Relaxed point defects in Ca2ZrO4 (Pbam)

Each is one defect in a periodic cell, named by the atoms that it adds and removes. Nearby atoms may have rearranged, and its site needn't be the most stable one. Unless it was free, the lattice is the bulk crystal's, which may come from another functional.

One interstitial Co atom (Ca24CoO48Zr12, charge +3, atomic moments summing to 2 μB), loosely relaxed in r2SCAN:
85
Lattice="5.7163 -9.8525 0 5.7163 9.8525 0 5.7163 0 9.8665" pbc="T T T"
Ca 6.107 -6.677 0.026
O 4.18 -5.392 0.005
O 7.26 -4.443 0.006
Ca 5.336 -3.158 0.026
Ca 8.172 -1.788 0
Ca 8.988 1.804 0
O 4.139 -0.323 0.331
O 1.587 0.34 0.33
Zr 5.83 0.117 1.649
O 7.789 -6.78 1.654
Zr 8.544 -4.866 1.651
O 3.655 -3.056 1.654
O 9.355 -2.965 1.652
O 6.484 -1.841 1.653
Zr 11.329 -0.1 1.652
Co 2.863 0.008 1.668
O 10.676 1.858 1.653
O 5 2.02 1.654
O 7.805 2.98 1.653
Zr 8.616 4.881 1.656
O 6.444 7.85 1.653
O 7.292 -9.517 3.007
O 4.15 -0.318 3.006
Ca 6.108 -6.678 3.28
O 9.858 -5.359 3.31
O 7.263 -4.443 3.3
Ca 5.337 -3.159 3.279
Ca 11.01 -3.206 3.308
Ca 8.172 -1.786 3.305
O 10.144 -0.425 3.331
O 7.015 0.442 3.331
Ca 8.989 1.804 3.306
Ca 3.344 2.075 3.35
Ca 6.149 3.224 3.309
O 9.9 4.458 3.3
O 7.299 5.378 3.309
Ca 8.1 7.793 3.349
O 6.455 -1.878 4.918
O 10.706 1.895 4.919
O 7.768 -6.81 4.954
Zr 8.544 -4.877 4.959
O 9.359 -2.98 4.953
O 12.207 -1.907 4.955
Zr 11.368 -0.042 4.994
Zr 5.795 0.06 4.998
O 4.954 1.924 4.955
O 7.801 2.997 4.954
Zr 8.615 4.893 4.952
O 9.392 6.827 4.953
Ca 8.969 -8.03 6.58
O 9.885 -5.366 6.569
O 7.272 -4.469 6.603
Ca 11.055 -3.172 6.595
Ca 8.193 -1.795 6.591
Ca 13.908 -1.805 6.58
O 4.405 -0.409 6.596
O 10.137 -0.407 6.567
O 7.027 0.424 6.568
O 12.754 0.426 6.596
Ca 8.968 1.812 6.591
Ca 6.106 3.188 6.596
Ca 11.82 3.193 6.577
O 9.883 4.487 6.603
O 7.278 5.382 6.57
Ca 11.056 6.679 6.576
Zr 8.613 -4.955 8.213
O 9.39 -3.022 8.22
O 6.493 -1.901 8.219
Zr 5.634 -0.047 8.156
Zr 11.526 0.064 8.158
O 10.668 1.918 8.219
O 7.77 3.039 8.22
O 13.516 2.999 8.219
Zr 8.547 4.972 8.22
O 9.361 6.871 8.219
O 10.705 -7.959 8.254
O 12.172 -1.877 8.254
Ca 8.102 -2.049 9.828
O 15.862 -0.425 9.839
O 12.732 0.442 9.839
Ca 9.059 2.066 9.828
Ca 11.864 3.222 9.865
O 9.862 4.492 9.864
O 13.019 5.376 9.864
Ca 11.013 6.645 9.865

One interstitial Co atom (Ca24CoO48Zr12, charge +1, atomic moments summing to 2 μB), loosely relaxed in r2SCAN:
85
Lattice="5.7163 -9.8525 0 5.7163 9.8525 0 5.7163 0 9.8665" pbc="T T T"
Ca 6.1 -6.7 0.01
Ca 5.338 -3.148 0.009
O 4.303 -0.353 0.089
O 1.419 0.356 0.091
O 7.788 -6.823 1.644
Zr 8.544 -4.896 1.642
O 3.651 -3.027 1.644
O 9.337 -2.995 1.643
O 6.496 -1.876 1.644
Zr 11.406 -0.066 1.646
Co 2.862 0.001 1.644
Zr 5.75 0.069 1.64
O 10.659 1.879 1.644
O 5.016 2.013 1.644
O 7.818 2.997 1.644
Zr 8.611 4.898 1.646
O 6.424 7.843 1.644
O 4.305 -0.353 3.197
O 12.852 0.355 3.199
Ca 6.1 -6.701 3.278
O 9.858 -5.373 3.295
O 7.254 -4.484 3.292
Ca 5.339 -3.15 3.278
Ca 11.007 -3.185 3.299
Ca 8.176 -1.757 3.292
O 10.135 -0.436 3.311
O 7.017 0.438 3.31
Ca 8.979 1.759 3.292
Ca 3.327 1.979 3.346
Ca 6.148 3.19 3.299
O 9.904 4.485 3.292
O 7.295 5.377 3.295
Ca 8.112 7.876 3.346
O 7.773 -6.829 4.95
Zr 8.548 -4.902 4.949
O 9.346 -3 4.936
O 6.48 -1.907 4.918
Zr 5.705 0.008 4.939
Zr 11.451 -0.005 4.936
O 10.675 1.91 4.919
O 7.81 3.003 4.936
Zr 8.608 4.905 4.945
O 9.382 6.831 4.95
O 12.199 -1.928 4.959
O 4.956 1.931 4.959
Ca 8.962 -8.083 6.587
O 9.89 -5.36 6.563
O 7.265 -4.49 6.59
Ca 11.05 -3.161 6.578
Ca 8.194 -1.766 6.567
Ca 13.91 -1.766 6.588
O 4.419 -0.419 6.603
O 10.137 -0.418 6.552
O 7.021 0.421 6.552
O 12.735 0.422 6.602
Ca 8.961 1.768 6.567
Ca 6.106 3.162 6.578
Ca 11.821 3.164 6.577
O 9.887 4.494 6.59
O 7.268 5.361 6.565
Ca 11.05 6.693 6.576
O 10.675 -7.944 8.236
Zr 8.608 -4.947 8.204
O 9.382 -3.021 8.205
O 6.484 -1.929 8.196
O 12.196 -1.906 8.235
Zr 5.735 -0.006 8.215
Zr 11.42 0.009 8.217
O 10.672 1.932 8.195
O 7.773 3.024 8.205
O 13.527 3.003 8.218
Zr 8.548 4.951 8.21
O 9.345 6.852 8.219
Ca 8.112 -1.976 9.808
O 15.854 -0.436 9.844
O 12.737 0.439 9.843
Ca 9.044 1.979 9.808
O 9.901 -5.366 9.863
O 12.967 -4.482 9.863
Ca 13.892 -1.757 9.862
Ca 14.696 1.76 9.862
Ca 11.865 3.188 9.855
O 9.861 4.479 9.86
O 13.014 5.375 9.859
Ca 11.008 6.666 9.855

One interstitial Co atom (Ca24CoO48Zr12, charge -1), loosely relaxed in r2SCAN:
85
Lattice="5.7163 -9.8525 0 5.7163 9.8525 0 5.7163 0 9.8665" pbc="T T T"
Ca 6.129 -6.702 0.002
O 4.175 -5.349 0.003
O 7.255 -4.493 0.004
O 10.105 -0.408 0.014
Ca 3.283 1.646 0.073
O 7.808 -6.847 1.645
Zr 8.575 -4.922 1.645
O 3.63 -2.981 1.644
O 9.358 -3.006 1.644
O 6.614 -1.848 1.644
Co 4.087 -0.884 1.643
Zr 11.449 0.021 1.642
Zr 5.961 0.233 1.644
O 10.652 1.94 1.645
O 5.043 2.114 1.644
O 7.798 3.028 1.644
Zr 8.598 4.928 1.643
O 6.439 7.924 1.644
Ca 3.282 1.646 3.214
Ca 6.128 -6.7 3.286
O 9.892 -5.293 3.296
O 7.254 -4.492 3.285
Ca 5.346 -3.062 3.297
Ca 11.006 -3.149 3.29
Ca 8.2 -1.743 3.306
O 10.107 -0.408 3.273
O 12.692 0.452 3.314
Ca 8.976 1.809 3.302
Ca 6.097 3.233 3.325
O 9.89 4.504 3.285
O 7.281 5.401 3.296
Ca 8.078 8.013 3.334
O 7.083 0.474 3.412
O 4.383 -0.536 3.493
O 7.794 -6.842 4.914
Zr 8.564 -4.925 4.923
O 9.353 -3.002 4.948
Zr 11.407 0.02 4.923
O 4.925 1.936 4.928
O 10.632 1.947 4.938
O 7.792 3.027 4.948
Zr 8.595 4.926 4.944
O 6.524 -1.922 4.97
O 12.173 -1.917 4.955
Zr 5.69 -0.003 4.968
O 9.364 6.836 4.955
O 10.091 -0.399 6.541
O 12.731 0.45 6.529
Ca 8.948 -8.071 6.555
O 9.889 -5.359 6.566
O 7.265 -4.508 6.58
Ca 11.052 -3.172 6.573
Ca 8.191 -1.748 6.586
Ca 13.906 -1.749 6.568
O 4.375 -0.399 6.615
O 7.014 0.449 6.627
Ca 8.947 1.78 6.6
Ca 6.105 3.141 6.585
Ca 11.822 3.143 6.571
O 9.889 4.493 6.588
O 7.264 5.345 6.576
Ca 11.052 6.679 6.582
O 10.632 -7.907 8.217
Zr 8.596 -4.927 8.212
O 9.365 -3.017 8.2
O 6.457 -1.918 8.198
O 12.24 -1.92 8.186
Zr 5.692 0.019 8.234
Zr 11.405 -0.002 8.187
O 10.641 1.937 8.226
O 7.794 3.011 8.241
O 13.509 3.026 8.207
Zr 8.564 4.927 8.23
O 9.352 6.851 8.207
O 10.097 -0.534 9.661
O 12.8 0.474 9.743
Ca 8.078 -1.841 9.82
Ca 13.915 -1.744 9.849
O 6.977 0.453 9.841
Ca 11.813 3.233 9.83
Ca 11.063 -3.063 9.858
Ca 14.693 1.809 9.854
O 9.892 4.56 9.859
O 12.997 5.401 9.859
Ca 11.006 6.704 9.864

One interstitial Co atom (Ca24CoO48Zr12, atomic moments summing to 1 μB), loosely relaxed in r2SCAN:
85
Lattice="5.7163 -9.8525 0 5.7163 9.8525 0 5.7163 0 9.8665" pbc="T T T"
Ca 6.122 -6.698 0.003
O 4.171 -5.347 0.01
O 7.255 -4.498 0.007
O 10.107 -0.409 0.008
Ca 3.262 1.713 0.029
Ca 5.285 6.701 0.001
O 7.81 -6.854 1.644
Zr 8.576 -4.924 1.645
O 9.349 -3.006 1.644
O 6.583 -1.822 1.645
Co 4.108 -0.882 1.623
Zr 11.435 0.014 1.643
O 10.655 1.939 1.644
O 5.02 2.048 1.644
O 7.782 3.025 1.645
Zr 8.587 4.923 1.646
O 6.444 7.923 1.644
O 3.65 -2.969 1.653
Zr 6.056 0.262 1.651
Ca 6.124 -6.698 3.286
O 9.892 -5.308 3.291
O 7.255 -4.499 3.283
Ca 11.004 -3.151 3.288
Ca 5.361 -3.123 3.313
Ca 8.202 -1.754 3.309
O 10.108 -0.409 3.28
O 12.711 0.438 3.301
Ca 3.266 1.7 3.253
Ca 8.99 1.826 3.305
Ca 6.093 3.233 3.328
O 9.887 4.503 3.282
O 7.282 5.406 3.292
O 4.363 -0.492 3.442
O 7.106 0.476 3.406
Ca 8.068 7.995 3.35
O 7.794 -6.846 4.917
Zr 8.569 -4.927 4.925
O 9.351 -3.004 4.944
Zr 11.411 0.019 4.911
O 4.928 1.923 4.926
O 10.639 1.943 4.939
O 7.786 3.032 4.944
Zr 8.592 4.929 4.948
O 6.509 -1.918 4.952
O 12.173 -1.916 4.96
Zr 5.691 -0.007 4.98
O 9.367 6.84 4.954
O 10.099 -0.403 6.549
O 12.727 0.446 6.545
Ca 8.947 -8.071 6.565
O 9.886 -5.357 6.567
O 7.269 -4.503 6.576
Ca 11.049 -3.168 6.571
Ca 8.188 -1.755 6.577
Ca 13.902 -1.757 6.579
O 4.38 -0.404 6.604
O 7.008 0.444 6.608
Ca 8.945 1.78 6.589
Ca 6.101 3.147 6.585
Ca 11.818 3.151 6.569
O 9.885 4.495 6.589
O 7.266 5.351 6.58
Ca 11.049 6.681 6.585
O 10.638 -7.91 8.217
Zr 8.593 -4.924 8.209
O 9.367 -3.013 8.205
O 6.455 -1.917 8.194
O 12.221 -1.912 8.207
Zr 5.695 0.019 8.241
Zr 11.411 0.002 8.169
O 10.646 1.929 8.226
O 7.792 3.008 8.236
O 13.503 3.031 8.212
Zr 8.566 4.926 8.228
O 9.349 6.85 8.212
O 10.06 -0.476 9.694
Ca 11.076 -3.123 9.848
Ca 8.061 -1.863 9.803
Ca 13.917 -1.753 9.848
O 12.816 0.477 9.756
Ca 11.81 3.234 9.828
O 6.993 0.44 9.853
Ca 14.705 1.824 9.852
O 9.89 4.544 9.864
O 12.999 5.408 9.865

One interstitial Co atom (Ca24CoO48Zr12, charge +2, atomic moments summing to 2.9 μB), loosely relaxed in r2SCAN:
85
Lattice="5.7163 -9.8525 0 5.7163 9.8525 0 5.7163 0 9.8665" pbc="T T T"
Ca 6.102 -6.687 0.023
O 4.181 -5.375 0.007
O 7.261 -4.46 0.008
Ca 5.343 -3.146 0.022
Ca 8.184 -1.773 -0.001
Ca 8.977 1.789 0
O 4.148 4.487 0
O 7.3 5.383 -0.001
O 4.261 -0.351 0.18
O 1.486 0.365 0.203
Zr 5.822 0.077 1.649
O 7.792 -6.801 1.655
Zr 8.549 -4.877 1.652
O 3.651 -3.035 1.653
O 9.368 -2.977 1.653
O 6.511 -1.87 1.654
Zr 11.338 -0.06 1.654
Co 2.865 0.008 1.655
O 10.649 1.888 1.653
O 4.961 1.981 1.651
O 7.793 2.994 1.653
Zr 8.612 4.893 1.655
O 6.483 7.889 1.655
O 4.245 -0.348 3.113
O 12.896 0.367 3.134
Ca 6.1 -6.688 3.285
O 9.861 -5.366 3.308
O 7.263 -4.461 3.299
Ca 11.02 -3.184 3.309
Ca 5.343 -3.15 3.283
Ca 8.184 -1.772 3.307
O 10.139 -0.423 3.328
O 7.018 0.441 3.327
Ca 8.976 1.789 3.307
Ca 6.139 3.2 3.307
O 9.898 4.477 3.3
O 7.297 5.382 3.308
Ca 3.326 2.036 3.376
Ca 8.117 7.83 3.377
O 9.358 -2.991 4.946
O 6.473 -1.893 4.923
O 10.683 1.911 4.925
O 7.8 3.007 4.947
O 7.765 -6.813 4.964
Zr 8.547 -4.886 4.96
O 12.207 -1.91 4.966
Zr 5.725 0.024 4.959
Zr 11.443 -0.003 4.959
O 4.951 1.926 4.965
Zr 8.612 4.903 4.958
O 9.395 6.829 4.964
Ca 8.962 -8.06 6.596
O 9.888 -5.36 6.571
O 7.272 -4.476 6.601
Ca 11.058 -3.16 6.586
Ca 8.199 -1.772 6.576
Ca 13.913 -1.775 6.596
O 4.426 -0.41 6.619
O 10.142 -0.408 6.555
O 7.015 0.425 6.553
O 12.737 0.426 6.616
Ca 8.962 1.788 6.577
Ca 6.102 3.177 6.588
Ca 11.817 3.179 6.587
O 9.886 4.493 6.602
O 7.274 5.376 6.573
Ca 11.059 6.69 6.586
Zr 8.613 -4.948 8.212
O 9.395 -3.022 8.209
O 6.494 -1.909 8.209
O 12.193 -1.893 8.248
Zr 5.715 -0.01 8.206
Zr 11.436 0.022 8.205
O 10.668 1.928 8.208
O 7.766 3.04 8.209
O 13.519 3.008 8.226
Zr 8.548 4.966 8.217
O 9.361 6.862 8.227
O 10.686 -7.944 8.251
Ca 8.119 -2.017 9.797
O 15.858 -0.424 9.844
O 12.738 0.44 9.844
Ca 9.042 2.036 9.797
Ca 11.857 3.201 9.864
Ca 11.022 6.669 9.866

One interstitial Co atom (Ca24CoO48Zr12, charge +4, atomic moments summing to 2.8 μB), loosely relaxed in r2SCAN:
85
Lattice="5.7163 -9.8525 0 5.7163 9.8525 0 5.7163 0 9.8665" pbc="T T T"
Ca 6.107 -6.665 0.023
O 4.18 -5.407 0.003
O 7.264 -4.429 0.004
Ca 5.337 -3.172 0.022
O 4.136 4.496 0
O 7.309 5.375 0.001
O 4.096 -0.291 0.375
O 1.633 0.31 0.376
O 7.787 -6.77 1.654
Zr 8.534 -4.846 1.653
O 3.656 -3.066 1.654
O 9.347 -2.951 1.653
O 6.448 -1.824 1.653
Zr 11.274 -0.133 1.652
Co 2.862 0.009 1.661
Zr 5.884 0.15 1.652
O 10.711 1.841 1.653
O 5.021 2.03 1.653
O 7.813 2.968 1.653
Zr 8.626 4.861 1.653
O 6.423 7.841 1.653
O 7.341 -9.546 2.946
O 4.096 -0.289 2.944
Ca 6.107 -6.664 3.284
O 9.852 -5.358 3.306
O 7.264 -4.429 3.303
Ca 5.338 -3.172 3.283
Ca 10.997 -3.224 3.313
Ca 8.157 -1.793 3.308
O 10.133 -0.43 3.329
O 7.028 0.448 3.329
Ca 9.003 1.81 3.309
Ca 3.368 2.138 3.342
Ca 6.162 3.24 3.312
O 9.896 4.446 3.303
O 7.308 5.374 3.306
Ca 8.077 7.73 3.343
O 7.769 -6.803 4.946
O 6.448 -1.87 4.919
O 12.2 -1.897 4.94
O 4.96 1.913 4.94
O 10.713 1.888 4.919
O 9.392 6.819 4.946
Zr 8.542 -4.867 4.963
O 9.356 -2.972 4.958
Zr 11.322 -0.057 5.022
Zr 5.843 0.076 5.023
O 7.803 2.989 4.958
Zr 8.619 4.884 4.964
Ca 8.971 -8.027 6.561
O 9.883 -5.373 6.566
O 7.277 -4.463 6.607
Ca 11.053 -3.178 6.597
Ca 8.191 -1.804 6.611
Ca 13.906 -1.809 6.561
O 4.409 -0.411 6.573
O 10.13 -0.409 6.595
O 7.031 0.426 6.597
O 12.753 0.427 6.573
Ca 8.97 1.822 6.61
Ca 6.107 3.195 6.598
Ca 11.822 3.197 6.576
O 9.884 4.479 6.608
O 7.277 5.39 6.566
Ca 11.055 6.673 6.575
Zr 5.598 -0.062 8.144
Zr 11.561 0.076 8.142
Zr 8.618 -4.966 8.21
O 9.39 -3.03 8.227
O 6.486 -1.895 8.234
O 10.675 1.911 8.234
O 7.769 3.049 8.227
O 13.519 2.989 8.215
Zr 8.542 4.984 8.21
O 9.358 6.88 8.214
O 10.712 -7.967 8.254
O 12.164 -1.869 8.254
Ca 8.079 -2.116 9.832
O 15.848 -0.431 9.841
O 12.743 0.448 9.842
Ca 9.082 2.134 9.832
Ca 13.873 -1.793 9.864
Ca 14.719 1.81 9.866
Ca 11.877 3.241 9.86
Ca 11 6.629 9.86
